Relaxed surfaces of Hf3Co2In3 (P-62m)

Miller indices refer to the conventional cell with roughly a = 7.2 Å, c = 3.2 Å. A slab's termination, or an adsorbate's site, needn't be the most stable one. Unless it was free, the lattice is the bulk crystal's, which may come from another functional.

A (10-10) slab (12 Co, 18 Hf and 18 In atoms), relaxed in PBEsol with the first 24 atoms held:
48
Lattice="3.232 0 0 0 14.331 0 0 0 33.6165" pbc="T T F"
In 1.616 2.739 12.245
In 1.616 9.905 12.245
Hf 0 0.537 13.705
In 1.616 5.269 13.705
Hf 0 7.703 13.705
In 1.616 12.435 13.705
In 1.616 2.739 15.166
In 1.616 9.905 15.166
Co 1.616 0 15.774
Co 1.616 7.165 15.774
Hf 0 5.105 16.343
Hf 0 12.271 16.343
Hf 0 1.523 17.274
Hf 0 8.688 17.274
Co 1.616 3.583 17.842
Co 1.616 10.748 17.842
In 1.616 6.322 18.45
In 1.616 13.488 18.45
In 1.616 1.687 19.911
Hf 0 4.12 19.911
In 1.616 8.852 19.911
Hf 0 11.286 19.911
In 1.616 6.322 21.372
In 1.616 13.488 21.372
In 1.616 8.818 7.408
Hf 0 11.271 7.987
In 1.616 6.167 8.773
In 1.616 13.733 8.751
Co 1.616 3.616 9.674
Co 1.616 10.702 9.672
Hf 0 1.57 10.143
Hf 0 8.524 10.161
Hf 0 5.05 11.044
Hf 0 12.35 11.069
Co 1.616 0.039 11.612
Co 1.616 7.133 11.625
Co 1.616 3.621 22.008
Co 1.616 10.717 21.988
Hf 0 1.603 22.547
Hf 0 8.632 22.574
Hf 0 5.152 23.473
Hf 0 12.109 23.456
Co 1.616 7.198 23.946
Co 1.616 14.284 23.945
In 1.616 9.751 24.842
In 1.616 2.983 24.864
Hf 0 0.523 25.631
In 1.616 12.4 26.208

A (10-10) slab (6 Co, 9 Hf and 9 In atoms), relaxed in PBEsol with the first 11 atoms held:
24
Lattice="3.232 0 0 0 7.1655 0 0 0 32.1558" pbc="T T F"
Hf 0 0.537 12.245
In 1.616 5.269 12.245
In 1.616 2.739 13.705
Co 1.616 0 14.313
Hf 0 5.105 14.882
Hf 0 1.523 15.813
Co 1.616 3.583 16.382
In 1.616 6.322 16.99
In 1.616 1.687 18.45
Hf 0 4.12 18.45
In 1.616 6.322 19.911
In 1.616 6.306 7.359
Co 1.616 3.616 8.255
Hf 0 1.483 8.695
Hf 0 5.053 9.597
Co 1.616 0.012 10.152
In 1.616 2.729 10.798
Co 1.616 3.596 20.545
Hf 0 1.603 21.065
Hf 0 5.048 22.032
Co 1.616 7.138 22.504
In 1.616 2.768 23.368
Hf 0 0.395 24.242
In 1.616 5.195 24.91

A (11-21) slab (10 Co, 15 Hf and 15 In atoms), relaxed in PBEsol with the first 13 atoms held:
40
Lattice="7.8607 0 0 -1.937 7.6183 0 0 0 25.8693" pbc="T T F"
In 5.42 6.97 11.17
Co 3.322 0.903 12.3
Co 0.056 3.442 12.3
Hf 5.865 1.729 12.48
Hf 0.231 6.11 12.48
In 5.42 4.591 12.865
In 3.114 6.384 12.865
Hf 2.599 3.342 13.14
In 0.825 1.061 13.57
Co 4.651 2.612 14.699
Co 1.385 5.151 14.699
Hf 3.497 0.201 14.879
Hf -0.667 3.438 14.879
Co 6.578 4.913 7.738
Co 3.141 7.586 7.738
In 2.743 1.254 7.822
In 0.539 2.967 7.822
Hf 5.534 2.455 7.872
Hf 1.016 5.968 7.872
In 3.989 5.13 8.041
Hf 5.842 7.513 8.349
Co 6.622 1.666 9.883
Co -0.017 6.828 9.883
Hf 4.47 0.04 10.058
Hf -1.062 4.342 10.058
In 4.103 2.945 10.452
In 1.844 4.702 10.452
Hf 1.29 1.659 10.716
In 6.396 0.477 15.248
In -1.113 6.316 15.248
Hf 3.921 5.043 15.537
In 2.112 2.716 16.005
Hf 4.826 1.997 17.146
Co 5.99 4.354 17.072
Hf 0.746 5.169 17.146
Co 2.744 6.878 17.072
In 2.202 0.354 17.833
In -0.2 2.222 17.833
Hf 5.23 6.726 17.767
In 3.459 4.449 18.407

A (11-20) slab (6 Co, 9 Hf and 9 In atoms), relaxed in PBEsol with the first 8 atoms held:
24
Lattice="3.232 0 0 0 12.411 0 0 0 24.763" pbc="T T F"
Hf 0 6.205 11.083
Co 1.616 4.137 11.62
Co 1.616 8.274 11.62
In 1.616 1.461 12.464
In 1.616 10.95 12.464
In 1.616 6.205 13.516
Hf 0 3.568 13.68
Hf 0 8.843 13.68
Hf 0 0 7.66
Co 1.616 1.963 8.219
Co 1.616 10.448 8.219
In 1.616 4.714 8.675
In 1.616 7.697 8.675
In 1.616 0 10.036
Hf 0 2.646 10.098
Hf 0 9.765 10.098
Hf 0 0 14.693
Co 1.616 2.033 15.147
Co 1.616 10.378 15.147
In 1.616 4.794 16.216
In 1.616 7.617 16.216
Hf 0 2.44 16.905
Hf 0 9.971 16.905
In 1.616 0 17.532

A (21-30) slab (10 Co, 15 Hf and 15 In atoms), relaxed in PBEsol with the first 14 atoms held:
40
Lattice="3.232 0 0 0 18.9581 0 0 0 25.5936" pbc="T T F"
Hf 0 17.435 10.842
Co 1.616 5.417 11.057
Hf 0 10.427 12.191
In 1.616 2.948 12.391
In 1.616 7.806 12.528
Hf 0 14.117 12.484
Co 1.616 16.25 12.621
In 1.616 0.079 12.943
Hf 0 5.247 13.188
Co 1.616 12.187 13.403
Hf 0 17.198 14.536
In 1.616 9.719 14.737
Hf 0 1.93 14.83
In 1.616 14.577 14.874
In 1.616 8.335 7.552
In 1.616 13.23 7.617
Hf 0 16.151 7.747
Hf 0 0.695 7.842
In 1.616 5.415 8.024
Co 1.616 2.696 8.072
Hf 0 10.553 8.707
Co 1.616 17.726 8.686
Hf 0 3.666 9.838
In 1.616 15.109 10.042
Hf 0 7.243 10.087
In 1.616 1.058 10.231
Co 1.616 9.437 10.266
In 1.616 12.292 10.57
Co 1.616 4.068 14.995
In 1.616 6.895 15.243
Hf 0 11.987 15.496
Co 1.616 0.022 15.684
Hf 0 5.054 16.828
Hf 0 8.727 17.173
Co 1.616 10.844 17.157
In 1.616 2.501 17.437
In 1.616 16.315 17.365
Hf 0 18.874 17.481
Co 1.616 6.829 17.892
In 1.616 13.361 17.859
